Relaxed structures from a DFT study of a free-standing (100) film of 2 cation layers cut from antipolar orthorhombic (Pbca) ZrO2; indexed on a 10.1 × 5.3 × 5.1 Å cell, bare

They can include metastable forms, forms that only their symmetry keeps from distorting, and reference structures, such as a clean host or a free molecule. Many lattices were held, and may come from another functional. Learned potentials proposed many of the starting structures, and made any amorphous part.

A film (8 O and 4 Zr atoms), relaxed in r2SCAN+rVV10:
12
Lattice="5.0853 0 0 0 5.2627 0 0 0 18.2" pbc="T T F"
O 2.126 3.486 7.004
O 4.668 4.412 7.004
Zr 3.766 3.01 8.016
Zr 1.223 4.887 8.016
O 2.464 1.256 8.704
O 5.007 1.379 8.705
O 0.08 3.888 9.495
O 2.622 4.01 9.496
Zr 3.863 0.379 10.183
Zr 1.32 2.256 10.184
O 0.418 0.855 11.196
O 2.96 1.78 11.196

A film (8 O and 4 Zr atoms), relaxed in r2SCAN+rVV10:
12
Lattice="5.0853 0 0 0 5.2627 0 0 0 18.2" pbc="T T F"
O 2.145 3.473 6.99
O 4.687 4.363 6.99
Zr 3.746 2.975 8.015
Zr 1.203 4.86 8.014
O 2.547 1.206 8.68
O 0.005 1.367 8.68
O 2.548 3.838 9.519
O 0.006 3.999 9.519
Zr 3.747 0.344 10.184
Zr 1.204 2.228 10.184
O 2.148 0.845 11.21
O 4.69 1.729 11.209
